Relaxed structures: Cu3PAs

Hydrostatic pressure was applied to Cu3PAs. The atoms and the lattice relaxed at each pressure.

Cu3PAs (P-6m2), at 2 GPa, relaxed in PBEsol (VASP):
{"group": "P-6m2", "cell": {"a": 3.765, "c": 6.704}, "sites": [["As", "1e", "2/3", "1/3", 0], ["Cu", "1f", "2/3", "1/3", 0.5], ["Cu", "2g", 0, 0, 0.1757], ["P", "1b", 0, 0, 0.5]]}

Cu3PAs (P-6m2), at 4 GPa, relaxed in PBEsol (VASP):
{"group": "P-6m2", "cell": {"a": 3.74, "c": 6.673}, "sites": [["As", "1e", "2/3", "1/3", 0], ["Cu", "1f", "2/3", "1/3", 0.5], ["Cu", "2g", 0, 0, 0.1759], ["P", "1b", 0, 0, 0.5]]}

Cu3PAs (P-6m2), at 8 GPa, relaxed in PBEsol (VASP):
{"group": "P-6m2", "cell": {"a": 3.697, "c": 6.616}, "sites": [["As", "1e", "2/3", "1/3", 0], ["Cu", "1f", "2/3", "1/3", 0.5], ["Cu", "2g", 0, 0, 0.1763], ["P", "1b", 0, 0, 0.5]]}
